Relaxed structures: GaS on CdI2

In the stack, the two sheets are strained by up to about 3% to share a cell.

The stack (Cd3Ga8I6S8), relaxed in r2SCAN+rVV10:
25
Lattice="7.2577 0 0 -3.6288 6.2853 0 0 0 25.7028" pbc="T T F"
I 2.419 0.001 6.98
I -1.209 2.097 6.982
I 2.419 4.193 6.981
Cd 0.001 0.002 8.728
Cd 3.629 2.097 8.729
Cd 0 4.193 8.727
I 4.834 0.007 10.476
I 1.218 2.096 10.47
I 4.836 4.189 10.48
S 0.303 2.267 14.135
S 3.937 2.264 14.12
S -1.501 5.412 14.125
S 2.129 5.403 14.129
Ga 0.31 0.167 15.181
Ga 3.939 0.169 15.179
Ga -1.507 3.312 15.18
Ga 2.126 3.31 15.18
Ga 0.311 0.167 17.626
Ga 3.94 0.167 17.626
Ga -1.505 3.311 17.626
Ga 2.125 3.309 17.626
S 0.309 2.265 18.682
S 3.938 2.265 18.683
S -1.505 5.408 18.683
S 2.124 5.407 18.682
